Relaxed point defects in Cs3AlIn2Te6 (I4/mcm)

Each is one defect in a periodic cell, named by the atoms that it adds and removes. Nearby atoms may have rearranged, and its site needn't be the most stable one. Unless it was free, the lattice is the bulk crystal's, which may come from another functional.

Al in place of one Te atom (Al5Cs12In8Te23, charge +3), loosely relaxed in r2SCAN+rVV10:
48
Lattice="4.5512 -4.5512 11.0605 -4.5512 4.5512 11.0605 -9.1023 -9.1023 0" pbc="T T T"
Cs -4.515 -4.544 1.883
Cs 0.002 -0.051 1.865
Te -7.712 -6.074 3.769
Te -1.461 -3.109 3.835
Al -4.551 -9.107 5.547
Cs -4.611 -4.661 5.512
Al -0.037 -4.584 5.55
Cs 0.108 -0.127 5.561
Al -6.078 -1.533 6.932
Te -3.155 -1.421 7.222
Te -6.005 -7.682 7.267
Te -10.771 -6.213 7.253
Te -1.49 -6.034 7.26
Te 1.393 -3.145 7.272
In -4.554 -9.122 9.198
Cs -4.578 -4.607 9.201
In -0.049 -4.593 9.2
Cs 0.11 -0.126 9.187
In -4.34 0.192 9.271
In -9.822 -5.265 9.702
Te -5.922 -1.368 10.972
Te -6.069 -10.62 11.083
Te -3.03 -7.589 11.069
Te -7.597 -6.088 11.111
Te 1.506 -6.062 11.078
Te -10.634 -3.044 11.122
Te -1.508 -3.044 11.091
Te -2.861 1.693 11.054
In -4.547 -9.084 12.868
Cs -4.541 -4.518 12.935
In 0.118 -4.439 12.879
Cs -0.046 0.006 12.95
In -9.067 -4.523 13.009
In -4.516 0.054 12.983
Te -6.087 -7.702 14.835
Te -10.549 -5.987 14.873
Te -7.632 -3.079 14.905
Te 1.69 -2.853 14.866
Te -3.121 -1.451 14.88
Te -1.272 -5.822 15.006
Al -5.358 -9.901 15.971
Al 0.29 -4.27 16.532
Cs -4.643 -4.59 16.583
Cs -0.138 0.093 16.587
Te -7.672 -6.016 18.317
Te -1.403 -3.166 18.293
Cs -4.605 -4.58 20.256
Cs -0.121 0.105 20.267

Al in place of one Te atom (Al5Cs12In8Te23, charge +5), relaxed in r2SCAN+rVV10:
48
Lattice="4.5512 -4.5512 11.0605 -4.5512 4.5512 11.0605 -9.1023 -9.1023 0" pbc="T T T"
Cs -8.889 -9.207 1.9
Cs -4.543 -4.416 1.87
Te -1.377 -3.056 3.792
Te -7.556 -5.999 3.887
Cs -4.454 -4.477 5.53
Cs -9.079 -9.072 5.551
Al -8.927 -4.442 5.617
Al -4.484 0.115 5.641
Te -3.06 -1.375 7.221
Te -10.394 -5.938 7.259
Te -1.256 -5.855 7.252
Te 1.509 -3.06 7.3
Te -7.457 -2.995 7.27
Te -5.932 -7.677 7.439
In -5.528 -10.463 8.077
In -8.941 -4.467 9.096
Cs -4.304 -4.329 9.183
In -4.558 -0.007 9.214
Cs -0.341 0.015 9.169
In 0.11 -4.517 9.313
Al -6.113 -7.872 10.012
Te -6.095 -10.271 10.952
Te 1.675 -5.998 11.073
Te -7.379 -5.925 11.06
Te -10.379 -3.098 11.1
Te -1.37 -2.982 11.116
Te -6.063 -1.53 11.073
Te -3.041 1.476 11.088
Cs -4.33 -4.563 12.949
In 0.195 -4.465 12.89
In -4.553 -0.031 12.911
Cs -9.215 -8.894 12.951
In -9.093 -4.29 13.214
In -5.469 -10.05 13.844
Te 1.667 -2.945 14.75
Te -2.995 -1.428 14.818
Te -1.209 -5.825 14.884
Te -5.92 -7.59 14.955
Te -7.381 -2.984 14.977
Te -10.399 -5.881 15.081
Al -4.518 -0.045 16.39
Cs -9.034 -9.159 16.603
Al -8.623 -4.635 16.557
Cs -4.325 -4.496 16.627
Te -1.364 -3.001 18.347
Te -7.446 -6.1 18.379
Cs -8.873 -9.263 20.302
Cs -4.468 -4.444 20.281

Al in place of one Te atom (Al5Cs12In8Te23, charge -1, atomic moments summing to 0.6 μB), relaxed in r2SCAN+rVV10:
48
Lattice="4.5512 -4.5512 11.0605 -4.5512 4.5512 11.0605 -9.1023 -9.1023 0" pbc="T T T"
Cs -9.131 -8.98 1.852
Cs -4.567 -4.583 1.867
Te -1.446 -3.108 3.81
Te -7.702 -5.999 3.871
Cs -9.1 -9.1 5.527
Cs -4.582 -4.586 5.532
Al -4.572 -0.023 5.527
Al -9.13 -4.572 5.556
Te -5.983 -7.694 7.173
Te -1.481 -6.021 7.234
Te 1.425 -3.132 7.232
Te -3.113 -1.457 7.235
Te -10.581 -6.026 7.292
Te -7.652 -3.116 7.266
Cs -8.977 -9.132 9.194
In -4.265 -8.857 9.166
In -9.116 -4.555 9.191
Cs -4.582 -4.572 9.163
In -0.031 -4.576 9.177
In -4.52 0.009 9.19
Al -2.914 -7.488 11.048
Te -7.597 -6.055 11.045
Te 1.492 -6.058 11.05
Te -5.867 -10.417 11.056
Te -10.597 -3.032 11.059
Te -1.497 -3.049 11.061
Te -6.049 -1.489 11.057
Te -3.013 1.526 11.054
Cs -8.976 -9.128 12.914
In -4.293 -8.819 12.937
In -9.109 -4.563 12.914
Cs -4.581 -4.576 12.945
In -0.027 -4.584 12.934
In -4.534 0.026 12.921
Te -10.586 -6.026 14.809
Te -7.653 -3.117 14.839
Te -6.002 -7.674 14.945
Te -1.483 -6.023 14.878
Te 1.425 -3.134 14.877
Te -3.124 -1.455 14.862
Al -9.124 -4.583 16.545
Cs -4.567 -4.566 16.571
Al -4.572 -0.021 16.582
Cs -0.015 -0.019 16.578
Te -7.684 -6.018 18.215
Te -1.437 -3.117 18.312
Cs -4.565 -4.59 20.243
Cs -9.125 -8.983 20.257

Al in place of one Te atom (Al5Cs12In8Te23, charge -3), relaxed in r2SCAN+rVV10:
48
Lattice="4.5512 -4.5512 11.0605 -4.5512 4.5512 11.0605 -9.1023 -9.1023 0" pbc="T T T"
Cs -0.168 0.052 1.869
Cs -4.642 -4.339 1.966
Te -7.747 -5.981 3.738
Te -1.352 -3.068 3.887
Cs -9.245 -8.939 5.531
Cs -4.229 -4.763 5.54
Al -4.647 -0.13 5.65
Al -7.128 -3.4 6.824
Te -5.973 -7.661 7.146
Te 1.567 -3.02 7.208
Te -1.287 -5.959 7.337
Te -10.438 -5.822 7.338
Te -3.065 -1.437 7.352
In -8.871 -3.853 9.014
In -4.564 -9.11 9.101
Cs -9.088 -8.883 9.142
Cs -4.507 -4.538 9.226
In 0.162 -4.417 9.269
In -4.538 -0.029 9.287
Te -1.503 -2.852 10.842
Te -6.107 -10.611 10.929
Te 1.674 -6.087 10.887
Te -3.053 -7.602 10.968
Te -7.662 -5.88 10.969
Te -6.08 -1.523 11.176
Te -3.04 1.51 11.16
Te -10.776 -2.868 11.253
In -4.594 -9.124 12.85
In -0.554 -5.052 12.847
In -9.234 -4.554 12.829
Cs 0.018 -0.1 12.903
Cs -4.41 -4.623 12.957
In -4.536 -0.021 13.004
Te -6.11 -7.648 14.699
Te -10.614 -6.042 14.841
Te 1.149 -3.39 14.807
Te -7.663 -3.197 14.783
Te -3.084 -1.486 14.929
Te -1.813 -6.376 15.702
Al -9.123 -4.611 16.507
Al -4.544 -8.924 16.569
Cs 0.121 -0.164 16.563
Cs -4.705 -4.528 16.661
Al -4.448 0.028 16.653
Te -7.683 -6.049 18.244
Te -1.435 -3.128 18.423
Cs -8.949 -9.112 20.25
Cs -4.527 -4.564 20.308

Al in place of one Te atom (Al5Cs12In8Te23, charge +2, atomic moments summing to 0.5 μB), relaxed in r2SCAN+rVV10:
48
Lattice="4.5512 -4.5512 11.0605 -4.5512 4.5512 11.0605 -9.1023 -9.1023 0" pbc="T T T"
Cs -4.447 -4.481 1.927
Cs 0.052 -0.147 1.873
Te -7.72 -6.224 3.776
Te -1.459 -3.145 3.852
Cs -4.694 -4.515 5.558
Cs 0.127 -0.183 5.582
Al -4.412 0.095 5.634
Te -1.449 -5.988 7.242
Te -5.827 -7.753 7.259
Te -10.532 -5.875 7.281
Te 1.493 -3.123 7.262
Te -3.03 -1.436 7.269
Cs -9.023 -8.959 9.202
Cs -4.412 -4.587 9.221
In 0.014 -4.531 9.164
In -4.514 -0.03 9.21
In -4.476 -9.132 9.277
In -8.507 -3.701 9.452
Te 1.576 -6.002 11.032
Te -6.094 -1.562 10.991
Te -6.042 -10.611 11.087
Te -2.966 -7.582 11.115
Te -7.549 -5.898 11.064
Te -1.412 -2.957 11.054
Te -3.049 1.446 11.092
Te -10.621 -2.904 11.251
In 0.102 -4.475 12.833
In -4.414 -9.172 12.885
Cs -9.072 -8.983 12.934
In -4.59 -0.029 12.947
In -9.052 -4.464 12.972
Cs -4.492 -4.526 12.954
Te -10.444 -6.002 14.883
Te -1.251 -5.809 14.882
Te -7.546 -3.054 14.925
Te 1.627 -2.99 14.917
Te -3.093 -1.443 14.855
Te -5.966 -7.811 14.971
Al -5.556 -10.295 15.778
Al -8.972 -4.571 16.535
Cs -4.41 -4.495 16.6
Al -4.519 -0.012 16.6
Cs -0.129 0.008 16.602
Al -5.28 -7.866 17.94
Te -7.535 -6.066 18.338
Te -1.376 -3.083 18.353
Cs -9.021 -9.089 20.306
Cs -4.53 -4.412 20.26

Al in place of one Te atom (Al5Cs12In8Te23, charge +4, atomic moments summing to 0.6 μB), loosely relaxed in r2SCAN+rVV10:
48
Lattice="4.5512 -4.5512 11.0605 -4.5512 4.5512 11.0605 -9.1023 -9.1023 0" pbc="T T T"
Cs -8.921 -9.158 1.897
Cs -4.544 -4.429 1.875
Te -1.386 -3.055 3.789
Te -7.55 -5.964 3.962
Cs -4.451 -4.446 5.537
Cs -9.071 -9.061 5.562
Al -4.46 0.131 5.597
Al -8.933 -4.42 5.661
Te -1.315 -5.901 7.249
Te 1.47 -3.088 7.209
Te -3.065 -1.377 7.216
Te -10.402 -5.941 7.291
Te -7.449 -2.978 7.312
Te -5.895 -7.598 7.383
In -5.527 -10.463 8.096
In -8.925 -4.483 9.117
Cs -4.314 -4.33 9.188
In -4.541 -0.001 9.214
Cs -0.282 -0.023 9.167
In 0.104 -4.522 9.255
Al -6.048 -7.939 9.951
Te -5.957 -10.3 10.985
Te -7.384 -6.022 11.037
Te 1.661 -5.989 11.059
Te -10.378 -3.105 11.099
Te -1.369 -3.014 11.108
Te -6.059 -1.513 11.073
Te -3.032 1.497 11.096
In 0.198 -4.471 12.917
In -4.548 -0.015 12.918
Cs -9.181 -8.952 12.961
Cs -4.359 -4.562 12.954
In -9.073 -4.338 13.182
In -5.44 -9.949 13.833
Te 1.644 -2.959 14.816
Te -3.018 -1.428 14.821
Te -1.24 -5.843 14.882
Te -10.41 -5.911 15.032
Te -7.416 -2.982 14.961
Te -5.936 -7.541 15.056
Al -4.533 -0.04 16.429
Al -8.693 -4.607 16.561
Cs -4.319 -4.467 16.632
Cs 0.045 -0.054 16.596
Te -7.44 -6.086 18.301
Te -1.355 -3.015 18.35
Cs -8.888 -9.24 20.295
Cs -4.49 -4.456 20.281

Al in place of one Te atom (Al5Cs12In8Te23, charge -2, atomic moments summing to 0.3 μB), relaxed in r2SCAN+rVV10:
48
Lattice="4.5512 -4.5512 11.0605 -4.5512 4.5512 11.0605 -9.1023 -9.1023 0" pbc="T T T"
Cs -4.622 -4.332 1.945
Cs -0.179 0.017 1.852
Te -7.721 -6.077 3.623
Te -1.393 -3.08 3.891
Cs -4.323 -4.74 5.542
Cs -0.131 0.118 5.533
Al 0.076 -4.516 5.598
Al -4.611 -0.075 5.708
Al -7.376 -3.276 6.746
Te -6.003 -7.657 7.153
Te 1.55 -3.024 7.216
Te -1.342 -5.933 7.342
Te -10.391 -5.811 7.337
Te -3.063 -1.43 7.389
In -4.56 -9.095 9.091
In -8.784 -4 9.062
Cs -9.099 -8.917 9.156
Cs -4.553 -4.503 9.2
In 0.128 -4.413 9.262
In -4.527 -0.004 9.321
Te -6.107 -10.611 10.906
Te 1.629 -6.065 10.904
Te -1.517 -2.885 10.887
Te -3.052 -7.58 10.954
Te -7.611 -5.929 11.002
Te -10.632 -2.932 11.113
Te -6.078 -1.505 11.187
Te -3.023 1.524 11.186
In -4.588 -9.13 12.794
In -0.53 -5.032 12.891
In -9.191 -4.575 12.852
Cs 0.025 -0.13 12.923
Cs -4.394 -4.612 12.979
In -4.535 -0.004 13.021
Te -6.044 -7.698 14.72
Te -10.606 -6.036 14.833
Te 1.178 -3.369 14.849
Te -7.671 -3.163 14.782
Te -3.085 -1.466 14.941
Te -1.798 -6.332 15.779
Al -4.525 -9.112 16.449
Al -9.132 -4.586 16.505
Cs -4.723 -4.456 16.647
Cs 0.113 -0.136 16.572
Te -7.685 -6.025 18.231
Te -1.416 -3.087 18.462
Cs -8.966 -9.108 20.248
Cs -4.502 -4.535 20.291

Al in place of one Cs atom (Al5Cs11In8Te24, charge +2), relaxed in r2SCAN+rVV10:
48
Lattice="4.5512 -4.5512 11.0605 -4.5512 4.5512 11.0605 -9.1023 -9.1023 0" pbc="T T T"
Cs -4.422 -4.675 1.907
Te -1.401 -3.208 3.798
Te -7.54 -5.987 3.855
Cs -0.034 0.009 5.078
Cs -4.415 -4.699 5.584
Al -8.988 -4.55 5.577
Al -4.654 -0.216 5.625
Te -5.957 -7.718 7.205
Te -7.522 -3.086 7.249
Te 1.534 -3.091 7.202
Te -2.984 -1.492 7.156
Te -1.36 -6.052 7.312
Te -10.445 -5.989 7.253
Cs -9.041 -9.04 9.016
In -4.286 -8.943 9.013
In 0.157 -4.586 9.069
In -9.032 -4.514 9.206
Cs -4.445 -4.55 9.214
In -4.385 -0.037 9.172
Te -7.526 -6.043 11.038
Te -5.935 -1.526 11.017
Te -6.013 -10.529 11.118
Te -2.992 -7.661 11.133
Te -10.508 -3.034 11.097
Te -2.965 1.487 11.052
Te -1.126 -3.014 11.156
Te 1.678 -5.822 11.251
Al 1.527 -3.248 12.032
In -9.077 -4.598 12.947
In -4.45 -0.016 12.92
Cs -9.087 -8.872 12.974
Cs -4.582 -4.542 12.973
In -4.467 -9.106 13.097
In -0.449 -5.019 13.104
Te 1.289 -3.18 14.674
Te -10.504 -6.05 14.892
Te -7.57 -3.182 14.899
Te -3.01 -1.486 14.871
Te -5.932 -7.65 14.956
Te -1.652 -6.316 15.125
Al -9.039 -4.641 16.559
Cs -4.546 -4.518 16.643
Al -4.478 -0.044 16.555
Cs -9.03 -9.163 16.678
Te -7.56 -6.067 18.316
Te -1.341 -3.143 18.301
Cs -4.415 -4.562 20.301
Cs -8.917 -9.086 20.465

In in place of one Te atom (Al4Cs12In9Te23, charge +1), relaxed in r2SCAN+rVV10:
48
Lattice="4.5512 -4.5512 11.0605 -4.5512 4.5512 11.0605 -9.1023 -9.1023 0" pbc="T T T"
Cs -4.498 -4.482 1.881
Cs -0.06 -0.106 1.866
Te -7.664 -6.1 3.585
Te -1.445 -3.118 3.845
Cs -4.566 -4.567 5.512
Al -4.534 -9.09 5.575
Al 0.025 -4.533 5.554
Cs -0.035 0.035 5.57
In -8.041 -3.456 6.993
Te -3.14 -1.466 7.238
Te -5.994 -7.62 7.255
Te -1.439 -5.972 7.253
Te -10.199 -5.668 7.305
Te 1.483 -3.08 7.252
In -4.532 -9.098 9.149
Cs -9.114 -9 9.197
Cs -4.492 -4.577 9.206
In 0.026 -4.514 9.174
In -4.592 -0.049 9.191
In -8.577 -3.971 9.693
Te -6.093 -10.642 10.944
Te -3.017 -7.579 11.01
Te 1.507 -6.031 11.04
Te -1.481 -3.034 11.052
Te -6.119 -1.561 11.056
Te -3.101 1.449 11.06
Te -7.58 -6.05 11.269
Te -10.635 -3.001 11.309
In -4.574 -9.124 12.745
In -0.014 -4.564 12.923
Cs -4.499 -4.514 12.937
Cs -0.091 -0.04 12.941
In -4.596 -0.04 12.955
In -9.143 -4.585 13.113
Te -6.095 -7.672 14.656
Te -1.475 -6.015 14.868
Te -7.631 -3.087 14.948
Te 1.44 -3.118 14.874
Te -3.117 -1.449 14.892
Te -10.585 -6.035 15.015
Al -4.846 -9.409 16.069
Al -0.017 -4.57 16.573
Cs -4.558 -4.543 16.574
Cs 0.042 -0.048 16.606
Te -7.607 -6.002 18.304
Te -1.454 -3.138 18.306
Cs -8.988 -9.111 20.276
Cs -4.571 -4.481 20.267

In in place of one Te atom (Al4Cs12In9Te23, charge +3), relaxed in r2SCAN+rVV10:
48
Lattice="4.5512 -4.5512 11.0605 -4.5512 4.5512 11.0605 -9.1023 -9.1023 0" pbc="T T T"
Cs -4.445 -4.497 1.912
Cs 0.02 -0.026 1.904
Te -7.77 -6.023 3.855
Te -1.376 -3.037 3.852
Cs -8.975 -9.222 5.586
Al -4.484 -9.04 5.555
Cs -4.444 -4.502 5.57
Al 0.036 -4.511 5.57
Al -4.444 0.105 5.73
In -8.279 -3.713 5.984
Te -5.929 -7.587 7.264
Te -10.697 -6.131 7.266
Te -1.416 -5.971 7.285
Te 1.486 -3.082 7.303
Te -3.03 -1.399 7.33
Cs -8.986 -9.145 9.229
In -4.482 -9.047 9.183
Cs -4.531 -4.489 9.222
In 0.027 -4.52 9.201
In -4.427 0.118 9.25
In -9.639 -5.085 9.626
Te -2.893 1.66 11.048
Te -6.01 -10.551 11.07
Te -2.959 -7.517 11.086
Te -7.538 -6.043 11.114
Te 1.562 -6.013 11.075
Te -10.588 -2.986 11.128
Te -1.452 -2.986 11.09
Te -5.931 -1.379 11.097
In -4.491 -9.023 12.83
In -0.017 -4.578 12.842
In -9.011 -4.468 13.018
Cs -4.495 -4.447 12.966
Cs -0.039 0.032 12.954
In -4.446 0.12 12.978
Te -6.038 -7.756 14.918
Te -10.484 -5.924 14.888
Te -7.568 -3.026 14.915
Te -3.056 -1.377 14.903
Te -1.29 -5.837 14.99
Te 1.565 -2.995 14.961
Al -5.731 -10.272 15.716
Cs -4.488 -4.427 16.636
Cs -0.148 0.121 16.653
Te -7.583 -5.946 18.313
Te -1.394 -3.032 18.396
Cs -9.143 -8.982 20.277
Cs -4.49 -4.539 20.277

In in place of one Te atom (Al4Cs12In9Te23, charge +5), relaxed in r2SCAN+rVV10:
48
Lattice="4.5512 -4.5512 11.0605 -4.5512 4.5512 11.0605 -9.1023 -9.1023 0" pbc="T T T"
Cs -8.868 -9.234 1.893
Cs -4.538 -4.424 1.869
Te -1.387 -3.052 3.78
Te -7.529 -6.03 3.901
Cs -9.096 -9.097 5.544
Cs -4.458 -4.453 5.532
Al -8.916 -4.445 5.584
Al -4.493 0.106 5.638
Te -10.393 -5.938 7.23
Te -1.274 -5.852 7.248
Te -7.471 -2.972 7.241
Te -3.058 -1.366 7.226
Te 1.493 -3.078 7.294
Te -5.907 -7.706 7.357
In -5.538 -10.492 8.077
In -8.994 -4.413 9.051
Cs -4.332 -4.299 9.178
In -4.554 0.016 9.208
Cs -0.273 0.038 9.178
In 0.1 -4.521 9.311
In -5.923 -7.885 10.184
Te -6.142 -10.527 10.998
Te 1.675 -5.994 11.072
Te -7.466 -5.804 11.09
Te -10.375 -3.1 11.123
Te -1.375 -2.975 11.109
Te -6.065 -1.493 11.068
Te -3.017 1.487 11.076
Cs -4.346 -4.494 12.95
In 0.182 -4.469 12.886
In -4.537 -0.009 12.905
Cs -9.2 -8.893 12.957
In -9.056 -4.325 13.23
In -5.451 -10.118 13.835
Te 1.65 -2.965 14.763
Te -2.989 -1.411 14.82
Te -5.892 -7.621 14.892
Te -1.235 -5.821 14.878
Te -7.397 -2.961 14.996
Te -10.386 -5.886 15.096
Al -4.537 -0.045 16.381
Cs -9.014 -9.134 16.58
Al -8.68 -4.556 16.616
Cs -4.352 -4.494 16.619
Te -1.375 -3.001 18.336
Te -7.455 -6.089 18.378
Cs -8.864 -9.277 20.304
Cs -4.468 -4.438 20.279

In in place of one Te atom (Al4Cs12In9Te23, charge -1), relaxed in r2SCAN+rVV10:
48
Lattice="4.5512 -4.5512 11.0605 -4.5512 4.5512 11.0605 -9.1023 -9.1023 0" pbc="T T T"
Cs -9.138 -8.998 1.861
Cs -4.532 -4.587 1.903
Te -7.695 -6.006 3.846
Te -1.447 -3.103 3.813
Cs -9.095 -9.095 5.534
Al -4.574 -9.133 5.543
Cs -4.597 -4.599 5.516
Al -4.581 -0.036 5.53
Te -6.004 -7.692 7.212
Te -1.484 -6.023 7.244
Te -7.653 -3.115 7.242
Te 1.406 -3.143 7.23
Te -3.111 -1.463 7.24
Te -10.571 -6.015 7.287
Cs -8.986 -9.141 9.191
In -0.033 -4.586 9.193
In -9.108 -4.544 9.178
Cs -4.587 -4.541 9.158
In -4.512 0.016 9.187
In -4.288 -8.899 9.26
Te -5.985 -10.529 11.059
In -2.647 -7.22 11.058
Te 1.509 -6.072 11.054
Te -7.596 -6.04 11.051
Te -10.588 -3.027 11.063
Te -1.516 -3.049 11.062
Te -6.04 -1.487 11.058
Te -3.011 1.526 11.055
Cs -8.995 -9.137 12.926
In -4.347 -8.84 12.857
In -9.102 -4.552 12.937
In -0.034 -4.596 12.923
In -4.528 0.035 12.927
Cs -4.596 -4.545 12.967
Te -10.571 -6.015 14.831
Te -6.035 -7.675 14.935
Te -1.484 -6.032 14.874
Te 1.414 -3.153 14.88
Te -7.648 -3.12 14.871
Te -3.119 -1.453 14.859
Al -4.583 -9.126 16.573
Cs -4.589 -4.589 16.587
Al -4.582 -0.033 16.581
Cs -0.015 -0.024 16.577
Te -7.687 -6.042 18.242
Te -1.441 -3.118 18.316
Cs -4.534 -4.597 20.215
Cs -9.133 -9.001 20.258

In in place of one Te atom (Al4Cs12In9Te23, charge -3, atomic moments summing to 0.9 μB), relaxed in r2SCAN+rVV10:
48
Lattice="4.5512 -4.5512 11.0605 -4.5512 4.5512 11.0605 -9.1023 -9.1023 0" pbc="T T T"
Cs -9.082 -8.938 1.885
Cs -4.522 -4.592 1.869
Te -1.455 -3.125 3.79
Te -7.705 -5.999 3.86
Al -0.146 -4.695 5.527
Cs -4.67 -4.549 5.484
Al -4.549 -0.006 5.522
Cs 0.081 -0.105 5.554
Te -1.74 -6.274 6.885
Te -6.003 -7.691 7.187
Te -3.094 -1.461 7.221
Te -10.613 -6.042 7.263
Te -7.684 -3.137 7.257
Te 1.149 -3.401 7.384
Cs -4.51 -4.53 9.132
In -4.164 -8.749 9.233
In -9.147 -4.594 9.17
Cs 0.168 -0.186 9.208
In -4.491 0.023 9.167
In -0.541 -5.097 9.437
In -2.547 -7.115 10.989
Te -7.573 -6.071 10.978
Te -10.61 -3.021 10.996
Te -6.028 -1.487 11.016
Te -2.997 1.533 11.035
Te -5.826 -10.36 11.095
Te 1.681 -6.076 11.27
Te -1.531 -2.878 11.279
In -4.169 -8.683 12.863
In -9.025 -4.489 12.88
Cs -4.597 -4.535 12.93
In 0.034 -4.523 12.924
In -4.521 0.029 12.913
Cs -8.928 -9.092 12.954
Te -10.523 -5.975 14.788
Te -3.132 -1.463 14.848
Te -6.02 -7.666 14.936
Te -1.444 -5.99 14.877
Te -7.606 -3.074 14.875
Te 1.473 -3.097 14.94
Al -4.605 -9.136 16.579
Cs -4.535 -4.642 16.564
Al -9.093 -4.549 16.582
Cs -0.124 0.06 16.61
Te -7.679 -6.021 18.23
Te -1.429 -3.107 18.308
Cs -4.517 -4.519 20.196
Cs -9.282 -8.915 20.272

In in place of one Te atom (Al4Cs12In9Te23, charge +2, atomic moments summing to 0.6 μB), relaxed in r2SCAN+rVV10:
48
Lattice="4.5512 -4.5512 11.0605 -4.5512 4.5512 11.0605 -9.1023 -9.1023 0" pbc="T T T"
Cs -4.477 -4.494 1.922
Cs 0.039 -0.059 1.887
Te -7.8 -6.062 3.841
Te -1.417 -3.087 3.855
Al -4.482 -9.039 5.55
Cs -4.503 -4.511 5.567
Al 0.021 -4.532 5.57
Cs 0.1 -0.141 5.616
Al -4.465 0.084 5.705
In -8.377 -3.801 6.186
Te -5.942 -7.602 7.265
Te -10.525 -5.962 7.276
Te -1.439 -5.982 7.285
Te 1.464 -3.082 7.301
Te -3.05 -1.41 7.329
In -4.491 -9.056 9.19
Cs -9.036 -9.02 9.224
Cs -4.507 -4.527 9.222
In 0.016 -4.527 9.196
In -8.904 -4.316 9.307
In -4.502 0.033 9.28
Te -6.025 -10.563 11.058
Te -2.971 -7.536 11.09
Te -7.527 -6.022 11.137
Te 1.57 -6.003 11.062
Te -1.448 -2.975 11.073
Te -6.044 -1.493 11.087
Te -3.012 1.546 11.12
Te -10.589 -2.964 11.172
In -4.506 -9.043 12.849
In 0.016 -4.54 12.845
In -9.026 -4.48 12.979
Cs -4.498 -4.489 12.985
In -4.535 0.024 12.968
Cs -0.058 0.056 12.962
Te -6.077 -7.785 14.907
Te -10.481 -5.93 14.9
Te -7.57 -3.037 14.916
Te 1.542 -3.018 14.941
Te -3.097 -1.422 14.905
Te -1.297 -5.845 14.951
Al -5.748 -10.29 15.747
Cs -4.496 -4.489 16.628
Cs -0.145 0.083 16.651
Te -7.594 -5.954 18.315
Te -1.401 -3.059 18.403
Cs -9.02 -9.033 20.303
Cs -4.524 -4.52 20.288

In in place of one Te atom (Al4Cs12In9Te23, charge +4, atomic moments summing to 0.6 μB), relaxed in r2SCAN+rVV10:
48
Lattice="4.5512 -4.5512 11.0605 -4.5512 4.5512 11.0605 -9.1023 -9.1023 0" pbc="T T T"
Cs -8.905 -9.218 1.893
Cs -4.54 -4.439 1.873
Te -1.373 -3.047 3.801
Te -7.539 -6.032 3.911
Cs -9.043 -9.079 5.538
Cs -4.454 -4.464 5.541
Al -8.938 -4.457 5.596
Al -4.46 0.098 5.627
Te -10.43 -5.933 7.225
Te -3.028 -1.367 7.242
Te -1.282 -5.857 7.255
Te 1.54 -3.06 7.323
Te -7.505 -2.984 7.258
Te -5.89 -7.7 7.381
In -5.524 -10.407 8.192
In -9.026 -4.426 9.099
Cs -4.386 -4.303 9.167
In -4.527 0.021 9.208
Cs -0.169 0.093 9.212
In 0.095 -4.505 9.298
In -5.357 -7.804 10.404
Te -6.189 -10.571 11.022
Te -7.573 -5.964 11.052
Te 1.631 -6.017 11.073
Te -10.446 -3.055 11.101
Te -1.403 -2.977 11.097
Te -6.054 -1.474 11.069
Te -3.002 1.497 11.078
Cs -9.195 -8.94 12.948
Cs -4.407 -4.527 12.932
In 0.164 -4.46 12.889
In -4.527 0.005 12.914
In -9.016 -4.403 13.09
In -5.416 -10.114 13.768
Te 1.651 -2.966 14.771
Te -3.016 -1.423 14.836
Te -5.903 -7.644 14.878
Te -1.245 -5.822 14.882
Te -7.455 -2.976 14.927
Te -10.415 -5.888 15.004
Al -4.517 -0.023 16.425
Cs -9.018 -9.108 16.596
Al -8.813 -4.492 16.583
Cs -4.391 -4.492 16.602
Te -7.509 -6.057 18.302
Te -1.366 -3.025 18.327
Cs -8.895 -9.27 20.282
Cs -4.509 -4.451 20.272

In in place of one Te atom (Al4Cs12In9Te23, charge -2, atomic moments summing to 0.3 μB), relaxed in r2SCAN+rVV10:
48
Lattice="4.5512 -4.5512 11.0605 -4.5512 4.5512 11.0605 -9.1023 -9.1023 0" pbc="T T T"
Cs -9.13 -8.951 1.842
Cs -4.536 -4.584 1.892
Te -1.442 -3.107 3.807
Te -7.717 -6.009 3.852
Cs -4.624 -4.628 5.511
Al -4.58 -0.038 5.523
Cs -9.092 -9.08 5.553
Al -4.592 -9.146 5.562
Te -6.026 -7.7 7.202
Te -1.473 -6.025 7.233
Te -7.673 -3.139 7.246
Te 1.41 -3.138 7.232
Te -3.11 -1.473 7.229
Te -10.591 -6.028 7.301
Cs -8.969 -9.138 9.175
In -9.121 -4.561 9.194
Cs -4.573 -4.595 9.174
In -0.036 -4.591 9.202
In -4.509 0.01 9.177
In -4.259 -8.834 9.317
Te 1.56 -6.038 11.046
Te -3.011 1.532 11.047
Te -5.997 -10.535 11.063
In -2.607 -7.204 11.066
Te -7.6 -6.052 11.058
Te -10.593 -3.032 11.07
Te -1.489 -3.005 11.056
Te -6.025 -1.492 11.052
In -4.305 -8.789 12.809
Cs -8.977 -9.132 12.933
In -9.117 -4.57 12.937
Cs -4.581 -4.585 12.944
In -0.047 -4.609 12.897
In -4.518 0.031 12.922
Te -10.587 -6.029 14.835
Te -6.052 -7.682 14.941
Te -1.479 -6.037 14.871
Te 1.398 -3.153 14.869
Te -7.667 -3.141 14.879
Te -3.118 -1.461 14.862
Al -4.605 -9.138 16.566
Cs -4.609 -4.612 16.591
Al -4.573 -0.026 16.581
Cs -0.003 -0.01 16.583
Te -7.701 -6.041 18.253
Te -1.441 -3.119 18.309
Cs -4.554 -4.582 20.23
Cs -9.13 -8.947 20.268
